Relaxed surfaces of Ti5Hf2Al13 (P4/mmm)

Miller indices refer to the conventional cell with roughly a = 4.0 Å, c = 20.5 Å. A slab's termination, or an adsorbate's site, needn't be the most stable one. Unless it was free, the lattice is the bulk crystal's, which may come from another functional.

A (115) slab (65 Al, 10 Hf and 25 Ti atoms, net moment 11.1 μB), relaxed in r2SCAN:
100
Lattice="5.6423 0 0 2.8211 24.8624 0 0 0 24.6237" pbc="T T F"
Al 1.412 12.403 7.405
Al 4.23 12.403 7.405
Al 1.406 7.609 7.535
Al 4.237 7.609 7.535
Al 5.642 9.989 7.468
Hf 5.642 14.92 7.498
Al 2.821 15.114 7.542
Al 5.642 0.397 7.576
Al 1.417 2.811 7.563
Al 4.226 2.811 7.563
Al 2.821 5.203 7.555
Al 5.642 20.407 7.55
Al 4.238 22.873 7.572
Al 7.046 22.873 7.572
Ti 4.196 17.631 7.722
Ti 7.088 17.631 7.722
Ti 2.821 10.022 7.818
Hf 2.821 20.364 7.804
Ti 2.821 0.417 7.898
Ti 5.642 5.205 7.877
Al 2.821 8.43 9.948
Al 1.379 10.885 9.891
Al 4.263 10.885 9.891
Hf 2.821 13.316 9.862
Ti 4.23 16.025 9.902
Ti 7.055 16.025 9.902
Al 1.392 1.224 10.004
Al 4.25 1.224 10.004
Al 5.642 3.601 9.993
Al 1.428 6.048 9.979
Al 4.214 6.048 9.979
Ti 5.642 8.455 10.047
Al 5.642 13.545 9.969
Al 2.821 18.546 9.959
Hf 5.642 18.814 10.033
Al 4.234 21.271 10.031
Al 7.051 21.271 10.031
Al 5.642 23.644 10.013
Ti 2.821 3.628 10.076
Ti 2.821 23.664 10.089
Hf 5.642 11.75 12.184
Al 2.821 2.028 12.312
Ti 5.642 2.028 12.312
Al 1.41 4.444 12.3
Al 4.232 4.444 12.3
Ti 2.821 6.873 12.287
Al 5.642 6.86 12.284
Al 1.41 9.297 12.267
Al 4.232 9.297 12.267
Ti 4.232 14.459 12.312
Ti 7.053 14.459 12.312
Al 5.642 16.959 12.252
Ti 5.642 22.044 12.337
Al 2.821 22.057 12.34
Al 4.231 24.473 12.324
Al 7.053 24.473 12.324
Al 2.821 11.959 12.371
Hf 2.821 17.168 12.439
Al 4.231 19.62 12.357
Al 7.053 19.62 12.357
Ti 2.821 0.427 14.548
Ti 5.642 5.254 14.534
Al 5.642 0.454 14.631
Al 1.392 2.831 14.619
Al 4.25 2.831 14.619
Al 2.821 5.273 14.611
Al 1.412 7.647 14.592
Al 4.23 7.647 14.592
Hf 2.821 10.104 14.59
Ti 2.821 20.462 14.577
Al 4.249 22.87 14.645
Al 7.035 22.87 14.645
Al 5.642 10.372 14.665
Ti 4.234 12.892 14.722
Ti 7.051 12.892 14.722
Al 2.821 15.372 14.655
Al 4.2 18.032 14.732
Al 7.084 18.032 14.732
Al 5.642 20.487 14.676
Hf 5.642 15.601 14.761
Ti 2.821 3.638 16.726
Ti 2.821 23.712 16.746
Hf 5.642 8.553 16.82
Ti 5.642 18.895 16.806
Ti 1.375 11.287 16.902
Ti 4.267 11.287 16.902
Al 5.642 3.658 17.048
Al 1.417 1.244 17.061
Al 4.226 1.244 17.061
Al 1.417 6.044 17.052
Al 4.225 6.044 17.052
Al 2.821 8.51 17.074
Al 5.642 13.804 17.082
Hf 2.821 13.998 17.125
Al 4.227 21.308 17.088
Al 7.058 21.308 17.088
Al 5.642 23.715 17.068
Al 4.233 16.514 17.218
Al 7.051 16.514 17.218
Al 2.821 18.928 17.156

A (001) slab (13 Al, 2 Hf and 5 Ti atoms, net moment 0.4 μB), relaxed in r2SCAN with the first 8 atoms held:
20
Lattice="3.9897 0 0 0 3.9897 0 0 0 33.5074" pbc="T T F"
Al 1.995 0 13.415
Al 0 1.995 13.415
Hf 0 0 15.398
Al 1.995 1.995 15.683
Ti 1.995 0 17.737
Ti 0 1.995 17.737
Al 1.995 1.995 19.79
Hf 0 0 20.076
Al 1.995 1.995 7.393
Ti 0 0 7.609
Al 1.995 0 9.44
Al 0 1.995 9.44
Ti 0 0 11.434
Al 1.995 1.995 11.425
Al 1.995 0 22.076
Al 0 1.995 22.076
Ti 0 0 24.036
Al 1.995 1.995 24.099
Al 1.995 0 26.067
Al 0 1.995 26.067

A (113) slab (52 Al, 8 Hf and 20 Ti atoms, net moment 7.6 μB), relaxed in r2SCAN:
80
Lattice="5.6423 0 0 2.8211 22.1539 0 0 0 26.1239" pbc="T T F"
Al 4.239 14.229 7.661
Al 7.046 14.229 7.661
Al 5.642 11.91 8.008
Ti 2.821 11.959 8.366
Al 2.821 20.835 8.515
Al 1.404 9.609 8.574
Al 4.238 9.609 8.574
Hf 5.642 20.837 8.614
Al 2.821 7.289 9.084
Ti 4.268 18.371 9.194
Ti 7.016 18.371 9.194
Ti 5.642 7.362 9.393
Al 1.42 4.968 9.537
Al 4.223 4.968 9.537
Al 5.642 15.843 9.485
Hf 2.821 15.649 9.686
Al 5.642 2.646 10.011
Al 4.253 13.255 10.226
Al 7.031 13.255 10.226
Ti 2.821 2.691 10.298
Al 1.415 0.287 10.512
Al 4.227 0.287 10.512
Al 2.821 10.894 10.789
Ti 5.642 10.939 10.883
Al 5.642 19.725 11.171
Hf 2.821 19.989 11.222
Al 1.43 8.594 11.297
Al 4.212 8.594 11.297
Ti 4.25 17.255 11.695
Ti 7.034 17.255 11.695
Al 5.642 6.211 11.77
Ti 2.821 6.258 11.855
Al 1.395 3.891 12.223
Al 4.248 3.891 12.223
Hf 5.642 14.612 12.23
Al 2.821 14.854 12.366
Al 2.821 1.508 12.713
Ti 5.642 1.501 12.733
Al 4.246 12.222 12.883
Al 7.038 12.222 12.883
Al 4.246 21.309 13.241
Al 7.038 21.309 13.241
Ti 2.821 9.876 13.391
Al 5.642 9.869 13.41
Al 2.821 18.677 13.758
Al 1.427 7.485 13.901
Al 4.216 7.485 13.901
Hf 5.642 18.919 13.893
Ti 5.642 5.118 14.269
Al 2.821 5.165 14.354
Ti 4.25 16.276 14.429
Ti 7.034 16.276 14.429
Al 1.391 2.783 14.827
Al 4.251 2.783 14.827
Hf 2.821 13.541 14.901
Al 5.642 13.806 14.953
Ti 2.821 0.437 15.241
Al 5.642 0.483 15.335
Al 4.237 11.089 15.612
Al 7.048 11.089 15.612
Ti 5.642 8.686 15.826
Al 4.253 20.275 15.898
Al 7.031 20.275 15.898
Al 2.821 8.731 16.113
Hf 2.821 17.882 16.438
Al 1.401 6.408 16.587
Al 4.241 6.408 16.587
Al 5.642 17.688 16.639
Ti 2.821 4.014 16.731
Ti 4.268 15.159 16.93
Ti 7.016 15.159 16.93
Al 5.642 4.088 17.04
Al 1.417 1.768 17.55
Al 4.225 1.768 17.55
Hf 5.642 12.694 17.51
Al 2.821 12.696 17.609
Ti 2.821 21.572 17.758
Al 5.642 21.62 18.116
Al 4.239 19.301 18.463
Al 7.046 19.301 18.463

A (100) slab (39 Al, 6 Hf and 15 Ti atoms, net moment 7.7 μB), relaxed in r2SCAN with the first 20 atoms held:
60
Lattice="3.9897 0 0 0 20.4736 0 0 0 24.9742" pbc="T T F"
Ti 0 0 11.49
Al 1.995 2.053 11.49
Al 0 4.322 11.49
Al 1.995 6.316 11.49
Al 0 8.271 11.49
Al 1.995 10.237 11.49
Al 0 12.203 11.49
Al 1.995 14.157 11.49
Al 0 16.151 11.49
Al 1.995 18.42 11.49
Ti 1.995 0 13.485
Hf 0 2.339 13.485
Al 1.995 4.322 13.485
Ti 0 6.292 13.485
Al 1.995 8.271 13.485
Ti 0 10.237 13.485
Al 1.995 12.203 13.485
Ti 0 14.182 13.485
Al 1.995 16.151 13.485
Hf 0 18.134 13.485
Al 0 4.324 7.443
Al 0 16.15 7.443
Ti 0 0 7.534
Al 1.995 2.222 7.528
Al 1.995 6.287 7.459
Al 0 8.264 7.505
Al 1.995 10.237 7.49
Al 0 12.21 7.505
Al 1.995 14.186 7.459
Al 1.995 18.252 7.528
Ti 1.995 0 9.364
Hf 0 2.333 9.49
Al 1.995 4.341 9.465
Ti 0 6.29 9.52
Al 1.995 8.26 9.469
Ti 0 10.237 9.53
Al 1.995 12.214 9.469
Ti 0 14.184 9.52
Al 1.995 16.133 9.465
Hf 0 18.14 9.49
Ti 0 0 15.48
Al 1.995 2.056 15.522
Al 0 4.289 15.518
Al 1.995 6.295 15.485
Al 0 8.266 15.48
Al 1.995 10.237 15.488
Al 0 12.208 15.48
Al 1.995 14.178 15.485
Al 0 16.184 15.518
Al 1.995 18.418 15.522
Ti 0 6.296 17.316
Ti 0 10.237 17.312
Ti 0 14.178 17.316
Ti 1.995 0 17.382
Hf 0 2.243 17.525
Al 1.995 4.339 17.527
Al 1.995 8.269 17.54
Al 1.995 12.205 17.54
Al 1.995 16.134 17.527
Hf 0 18.231 17.525
